Relaxed structures: I4/mmm Li2CN2(101) on C2/m MgMoO4(010)

4 cells of Li2CN2(101) on 1 of MgMoO4(010), with [1-3-1] along [001]; the film is strained by +3.0% and −3.1% in the plane and +0.6% along its normal. The learned potential PET-MAD placed the film on the substrate, for up to three pairs of terminations. DFT then relaxed up to 6 Å on each side of the interface, with the rest of the substrate held and the rest of the film rigid, and the same atoms of each slab alone.

The interface (24 C, 48 Li, 16 Mg, 16 Mo, 48 N and 64 O atoms), relaxed in r2SCAN+rVV10:
216
Lattice="7.0184 0 0 -3.0587 9.7729 0 0 0 53.76" pbc="T T F"
O 1.966 0.051 6.727
O 1.995 9.719 6.727
Mg -3.057 9.771 7.274
Mo 3.51 0 7.638
O -0.112 1.432 8.56
O 3.573 1.458 8.627
O 0.391 8.319 8.635
O 4.069 8.334 8.558
Mo 0.007 2.342 10.047
Mo 3.953 7.429 10.049
Mg 3.594 2.842 10.103
O 1.587 3.135 10.055
O 5.598 3.446 10.119
O -1.639 6.326 10.12
O 2.376 6.633 10.065
Mg 0.367 6.928 10.104
O 3.881 1.368 11.367
O 3.497 4.461 11.416
O 0.463 5.306 11.414
O 0.075 8.391 11.378
O -0.087 1.327 11.455
O 4.047 8.448 11.453
Mg -1.529 4.885 11.634
Mo 1.98 4.886 12.302
Mo 0.45 9.769 12.358
Mg 0 0.001 12.969
O 1.994 0.412 13.224
O 5.695 3.585 13.189
O -1.734 6.189 13.188
O 1.965 9.361 13.224
O 1.638 3.49 13.296
O 2.321 6.283 13.296
O -0.157 1.369 14.626
O 3.903 1.95 14.626
Mg 1.885 1.963 14.626
Mo 5.525 2.637 14.626
Mo -1.565 7.136 14.626
O 0.056 7.823 14.626
Mg 2.075 7.81 14.626
O 4.116 8.404 14.626
O 1.994 0.412 16.028
O 1.638 3.49 15.957
O 2.321 6.283 15.957
O 1.965 9.361 16.028
O 5.71 3.578 16.075
O -1.75 6.195 16.075
Mg 0 0 16.267
Mo 3.509 0 16.919
Mo 1.98 4.886 16.939
Mg -1.529 4.886 17.591
O -0.221 1.308 17.783
O 3.495 4.474 17.83
O 0.465 5.299 17.83
O 4.181 8.465 17.783
O 3.851 1.396 17.901
O 0.109 8.376 17.901
Mo -0.036 2.249 19.232
O 1.586 2.937 19.232
Mg 3.604 2.924 19.232
O 5.646 3.518 19.232
O -1.686 6.255 19.232
Mg 0.356 6.849 19.232
O 2.374 6.836 19.232
Mo 3.995 7.524 19.232
O 3.82 1.389 20.612
O 3.506 4.47 20.591
O 0.45 5.283 20.585
O 0.133 8.396 20.626
O -0.221 1.312 20.676
O 4.183 8.47 20.67
Mg 5.488 4.885 20.91
Mo 1.987 4.914 21.437
Mo 3.503 0.013 21.624
Mg 0.007 0.006 22.234
O 2.356 6.341 22.344
O 5.572 3.568 22.438
O -1.616 6.199 22.441
O 1.972 0.439 22.489
O 1.637 3.586 22.498
O 1.986 9.394 22.487
Mg 1.867 2.072 23.745
Mg 2.082 7.754 23.684
O -0.132 1.451 23.76
O 3.881 1.781 23.839
O 0.063 8.012 23.817
O 4.093 8.327 23.755
Mo 5.47 2.564 23.852
Mo -1.517 7.202 23.858
O 2.154 6.32 25.045
O 1.767 3.418 25.23
O 5.613 3.464 25.345
O -1.643 6.287 25.344
Mo 1.957 4.936 26.097
Mg 5.48 4.842 26.743
O 0.484 5.208 27.049
O 3.446 4.8 27.059
Li 3.654 3.919 28.745
Li -0.089 6.283 28.723
Li 1.126 1.468 28.786
Li 2.446 8.854 28.812
N -1.403 4.487 28.855
N 2.933 2.129 29.142
N -2.709 9.473 29.146
N 1.669 7.122 29.173
C -0.708 3.619 29.392
C 3.65 1.224 29.541
C -2.044 8.501 29.482
C 2.224 6.134 29.627
N -1.378 7.524 29.838
N 4.368 0.309 29.95
N -0.021 2.77 29.94
N 2.768 5.127 30.078
Li 4.727 5.746 30.271
Li 0.501 8.246 30.325
Li 6.271 0.883 30.367
Li 1.933 3.331 30.399
Li 4.429 0.174 32.016
Li 0.115 2.625 32.035
Li -1.37 7.495 31.966
Li 2.909 5.03 32.064
N 4.862 5.655 32.343
N 6.378 0.772 32.387
N 2.057 3.179 32.409
N 0.57 8.092 32.368
C 2.722 2.26 32.878
C 5.49 4.729 32.85
C 1.212 7.167 32.858
C 3.963 9.611 32.858
N 3.39 1.344 33.349
N -2.414 8.676 33.329
N -0.903 3.801 33.356
N 1.854 6.242 33.351
Li 5.346 1.929 33.698
Li 1.072 4.372 33.698
Li 3.817 6.815 33.698
Li -0.457 9.258 33.698
Li 3.523 1.23 35.395
Li -0.75 3.673 35.395
Li 1.994 6.116 35.395
Li -2.28 8.559 35.395
N 5.458 1.761 35.701
N 1.184 4.204 35.701
N 3.928 6.647 35.701
N -0.346 9.091 35.701
C 6.145 0.899 36.234
C 1.871 3.342 36.234
C 4.615 5.785 36.234
C 0.341 8.229 36.234
N 6.831 0.038 36.769
N 2.557 2.482 36.769
N 5.302 4.925 36.769
N 1.028 7.368 36.769
Li 1.744 0.569 37.074
Li 4.488 3.012 37.074
Li 0.214 5.455 37.074
Li 2.959 7.899 37.074
Li 2.665 2.313 38.771
Li 5.41 4.757 38.771
Li 1.136 7.2 38.771
Li 3.881 9.643 38.771
N 1.855 0.401 39.078
N 4.599 2.845 39.078
N 0.326 5.288 39.078
N 3.07 7.731 39.078
C 5.287 1.983 39.61
C 1.013 4.426 39.61
C 3.757 6.869 39.61
C -0.517 9.312 39.61
N 5.973 1.122 40.145
N 1.699 3.566 40.145
N 4.443 6.009 40.145
N 0.17 8.452 40.145
Li 0.886 1.653 40.45
Li 3.63 4.096 40.45
Li -0.644 6.539 40.45
Li 2.101 8.982 40.45
Li 6.081 0.954 42.147
Li 1.807 3.397 42.147
Li 4.552 5.84 42.147
Li 0.278 8.284 42.147
N 0.997 1.485 42.454
N 3.741 3.928 42.454
N -0.533 6.372 42.454
N 2.212 8.815 42.454
C 1.657 0.581 42.954
C 4.401 3.025 42.954
C 0.127 5.468 42.954
C 2.872 7.911 42.954
N 5.059 2.118 43.451
N 0.785 4.561 43.451
N 3.529 7.004 43.451
N -0.745 9.447 43.451
Li 4.259 0.258 43.815
Li -0.015 2.701 43.815
Li 2.729 5.144 43.815
Li -1.544 7.588 43.815
Li 5.175 1.984 45.489
Li 0.901 4.427 45.489
Li 3.646 6.87 45.489
Li -0.628 9.313 45.489
N 4.354 0.153 45.865
N 0.08 2.596 45.865
N 2.825 5.039 45.865
N -1.449 7.482 45.865
C 0.739 1.661 46.323
C 3.484 4.104 46.323
C -0.79 6.548 46.323
C 1.954 8.991 46.323
N 1.393 0.734 46.776
N 4.137 3.177 46.776
N -0.137 5.62 46.776
N 2.608 8.063 46.776
Li 3.254 1.416 47.042
Li -1.02 3.86 47.042
Li 1.725 6.303 47.042
Li -2.549 8.746 47.042

The strained slab of I4/mmm Li2CN2(101) alone (24 C, 48 Li and 48 N atoms), relaxed in r2SCAN+rVV10:
120
Lattice="7.0184 0 0 -3.0587 9.7729 0 0 0 32" pbc="T T F"
Li 1.16 1.462 6.888
Li 3.904 3.905 6.888
Li -0.37 6.349 6.888
Li 2.375 8.792 6.888
N 3.021 2.15 7.157
N -1.253 4.593 7.156
N 1.491 7.037 7.156
N -2.783 9.48 7.157
C 3.677 1.213 7.59
C -0.597 3.656 7.59
C 2.148 6.099 7.59
C -2.126 8.542 7.59
N 4.334 0.269 8.033
N 0.06 2.713 8.033
N 2.805 5.156 8.033
N -1.469 7.599 8.033
Li 6.252 0.894 8.425
Li 1.978 3.337 8.425
Li 4.723 5.781 8.425
Li 0.449 8.224 8.425
Li 4.406 0.188 10.099
Li 0.132 2.631 10.099
Li 2.876 5.074 10.099
Li -1.397 7.517 10.099
N 6.351 0.783 10.464
N 2.077 3.226 10.464
N 4.821 5.669 10.464
N 0.547 8.113 10.464
C 2.722 2.3 10.946
C 5.467 4.743 10.946
C 1.193 7.186 10.946
C 3.938 9.63 10.946
N 3.369 1.374 11.428
N -0.905 3.817 11.428
N 1.839 6.26 11.428
N -2.435 8.704 11.428
Li 5.327 1.957 11.78
Li 1.053 4.4 11.78
Li 3.798 6.843 11.78
Li -0.476 9.286 11.78
Li 3.504 1.258 13.477
Li -0.77 3.701 13.477
Li 1.975 6.144 13.477
Li -2.299 8.588 13.477
N 5.438 1.789 13.784
N 1.164 4.232 13.784
N 3.909 6.675 13.784
N -0.365 9.119 13.784
C 6.125 0.927 14.316
C 1.851 3.37 14.316
C 4.596 5.814 14.316
C 0.322 8.257 14.316
N 6.812 0.067 14.851
N 2.538 2.51 14.851
N 5.282 4.953 14.851
N 1.008 7.396 14.851
Li 1.724 0.597 15.156
Li 4.469 3.041 15.156
Li 0.195 5.484 15.156
Li 2.94 7.927 15.156
Li 2.646 2.342 16.853
Li 5.39 4.785 16.853
Li 1.117 7.228 16.853
Li 3.861 9.671 16.853
N 1.836 0.43 17.16
N 4.58 2.873 17.16
N 0.306 5.316 17.16
N 3.051 7.759 17.16
C 5.267 2.011 17.692
C 0.993 4.454 17.692
C 3.738 6.897 17.692
C -0.536 9.341 17.692
N 5.954 1.151 18.227
N 1.68 3.594 18.227
N 4.424 6.037 18.227
N 0.15 8.48 18.227
Li 0.866 1.681 18.532
Li 3.611 4.124 18.532
Li -0.663 6.567 18.532
Li 2.082 9.011 18.532
Li 6.062 0.982 20.229
Li 1.788 3.425 20.229
Li 4.532 5.869 20.229
Li 0.259 8.312 20.229
N 0.978 1.513 20.536
N 3.722 3.957 20.536
N -0.552 6.4 20.536
N 2.193 8.843 20.536
C 1.637 0.61 21.036
C 4.382 3.053 21.036
C 0.108 5.496 21.036
C 2.853 7.939 21.036
N 5.039 2.146 21.533
N 0.765 4.589 21.533
N 3.51 7.032 21.533
N -0.764 9.476 21.533
Li 4.24 0.286 21.897
Li -0.034 2.729 21.897
Li 2.71 5.173 21.897
Li -1.564 7.616 21.897
Li 5.156 2.012 23.571
Li 0.882 4.455 23.571
Li 3.626 6.898 23.571
Li -0.648 9.342 23.571
N 4.335 0.181 23.947
N 0.061 2.624 23.947
N 2.806 5.067 23.947
N -1.468 7.51 23.947
C 0.72 1.689 24.405
C 3.464 4.133 24.405
C -0.809 6.576 24.405
C 1.935 9.019 24.405
N 1.373 0.762 24.858
N 4.118 3.205 24.858
N -0.156 5.648 24.858
N 2.589 8.091 24.858
Li 3.235 1.445 25.124
Li -1.039 3.888 25.124
Li 1.706 6.331 25.124
Li -2.568 8.774 25.124
